Relaxed structures from a DFT study of Si on Zr's site paired with one Zr vacancy in ZrSi2 (Cmcm)

They can include metastable forms and reference structures, such as a clean host or a free molecule. Learned potentials proposed many of the starting structures, and made any amorphous part.

A periodic cell (Si65Zr30), relaxed in r2SCAN:
95
Lattice="-7.3756 0 7.3328 -7.3756 0 -7.3328 0 -14.8658 -7.3328" pbc="T T T"
Zr -7.359 -13.256 -13.728
Si -5.554 -14.194 -11.912
Si -9.216 -14.12 -11.934
Si -7.365 -11.073 -11.926
Si -5.621 -10.903 -10.197
Zr -11.068 -13.295 -10.085
Zr -7.357 -13.262 -10.098
Si -9.23 -11.144 -10.085
Si -7.255 -8.294 -10.143
Si -2.685 -13.402 -8.984
Si -5.458 -14.104 -8.31
Si -11.065 -11.132 -8.272
Zr -9.217 -8.984 -8.254
Si -7.382 -6.711 -8.289
Si -12.945 -14.109 -8.243
Si -9.225 -14.089 -8.248
Si -7.385 -11.143 -8.236
Si -3.665 -11.11 -8.182
Zr -5.526 -9.005 -8.224
Zr -7.38 -13.304 -6.42
Zr -3.691 -13.281 -6.423
Zr -11.091 -13.246 -6.37
Si -5.54 -11.162 -6.413
Si -12.954 -11.064 -6.424
Si -9.202 -11.142 -6.431
Si -1.848 -11.138 -6.403
Si -11.173 -8.272 -6.365
Si -7.381 -8.173 -6.416
Si -3.675 -8.173 -6.411
Zr -9.211 -5.866 -6.413
Zr -5.532 -5.861 -6.435
Si -7.385 -3.721 -6.431
Si -11.198 -10.812 -4.753
Si -9.275 -14.116 -4.563
Si -5.542 -14.105 -4.591
Si -7.386 -11.155 -4.588
Si -3.681 -11.137 -4.581
Zr -9.214 -8.985 -4.588
Zr -5.533 -9.002 -4.587
Zr -1.841 -8.99 -4.581
Si -11.09 -6.727 -4.588
Si -7.37 -6.637 -4.587
Si -3.693 -6.636 -4.587
Si -9.226 -3.705 -4.601
Si -5.543 -3.713 -4.587
Zr -7.414 -1.572 -4.603
Si -11.474 -12.715 -3.398
Zr -7.382 -13.294 -2.758
Si -5.538 -11.158 -2.756
Si -11.173 -8.272 -2.812
Si -7.382 -8.176 -2.758
Si -3.677 -8.171 -2.762
Zr -12.905 -5.863 -2.751
Zr -9.213 -5.86 -2.763
Zr -1.846 -5.868 -2.767
Si -11.061 -3.718 -2.769
Si -7.387 -3.73 -2.753
Si -9.186 -11.155 -2.727
Zr -5.534 -5.863 -2.74
Si -3.68 -3.734 -2.748
Si -5.543 -0.827 -2.742
Si -9.222 -0.748 -2.749
Zr -5.528 -8.996 -0.957
Si -7.377 -11.146 -0.935
Zr -9.218 -8.994 -0.919
Si -11.049 -6.702 -0.949
Si -7.388 -6.727 -0.878
Si -3.675 -6.701 -0.894
Si -12.911 -3.712 -0.934
Si -9.223 -3.721 -0.918
Si -5.535 -3.716 -0.913
Si -1.842 -3.719 -0.928
Zr -11.059 -1.57 -0.927
Zr -7.402 -1.586 -0.923
Zr -3.711 -1.589 -0.915
Si -1.834 -0.537 0.759
Zr -9.224 -5.864 0.925
Zr -5.532 -5.868 0.906
Si -11.061 -3.728 0.913
Si -7.38 -3.724 0.921
Si -3.678 -3.721 0.91
Si -12.901 -0.804 0.904
Si -9.224 -0.743 0.914
Si -5.555 -0.742 0.894
Si -7.24 -8.334 0.984
Si -7.337 -6.76 2.741
Si -5.53 -3.705 2.739
Zr -11.054 -1.592 2.744
Zr -3.67 -1.55 2.712
Si -9.21 -3.712 2.751
Zr -7.382 -1.563 2.76
Si -7.383 -3.725 4.57
Si -5.523 -0.771 4.57
Si -9.233 -0.625 4.675
Zr -7.359 -1.58 6.401
